Crystal record: Ag5InF8 (I-4)

The starting structure is a guess, made by putting other elements into another crystal's structure, and relaxing or resizing it with learned potentials.

We optimised the atoms and lattice with plane-wave PBEsol in our DFT code, keeping the symmetry. We then ran mTASK (VASP) on the result. For comparison we relaxed it with the machine-learned potential SevenNet-0 and r2SCAN (our DFT code).

Computing times, on virtual CPUs of a shared AMD EPYC server
Method | k-points | One run
PBEsol (our DFT code) | 6×6×6 | 82 s on 1 CPU
r2SCAN (our DFT code) | 6×6×6 | 65 s on 1 CPU
mTASK (VASP) | 6×6×6 | not given
HISS (our DFT code) | 6×6×6 | 82 s on 8 CPUs
HSE06 (our DFT code) | 6×6×6 | 75 s on 8 CPUs
SevenNet-0 | n/a | under 1 s on 1 CPU
One run is the wall time to compute the 14-atom cell from scratch, at fixed geometry with those k-points, plus any analysis of its bands, orbitals and charges, which differs between methods.

mTASK is a more strongly nonlocal form of the meta-GGA TASK, made for the gaps of low-dimensional materials.

The crystal is tetragonal (I-4). Its primitive cell in extended XYZ format, in Å:
14
Lattice="-3.5521 3.5521 3.626 3.5521 -3.5521 3.626 3.5521 3.5521 -3.626" pbc="T T T"
F 3.2 -1.258 3.65
F 1.258 3.2 3.602
F 0.352 4.81 0.024
F 2.295 0.352 -0.024
F -0.463 1.545 4.806
F 2.007 3.09 -1.18
F 4.015 2.007 1.18
F 1.545 0.463 2.446
Ag 0 0 0
Ag -0.628 1.81 2.399
Ag 1.742 2.924 1.227
Ag 4.18 1.742 -1.227
Ag 1.81 0.628 4.853
In 3.552 0 1.813

In has 8 F at 2.16 to 2.25 Å.

At 0 K, PBEsol finds a vibration that is very soft or unstable, though r2SCAN finds no imaginary vibration at the zone centre.

Band gap (eV): PBEsol gives 0.00, r2SCAN gives 0.56, mTASK gives 1.28
Formation energy (eV/atom): PBEsol gives −1.318, SevenNet-0 gives −1.405, r2SCAN gives −1.630
Volume per atom (Å³): PBEsol gives 13.07, SevenNet-0 gives 14.08, r2SCAN gives 13.18
Bulk modulus (GPa): SevenNet-0 gives 61, r2SCAN gives 79
Harmonic-mean electron mass (m_e): r2SCAN gives 0.419
Shear modulus (GPa): SevenNet-0 gives 7, r2SCAN gives 6
Highest TO phonon at Γ (cm⁻¹): PBEsol gives 403, SevenNet-0 gives 367, r2SCAN gives 419

It has no band gap in PBEsol.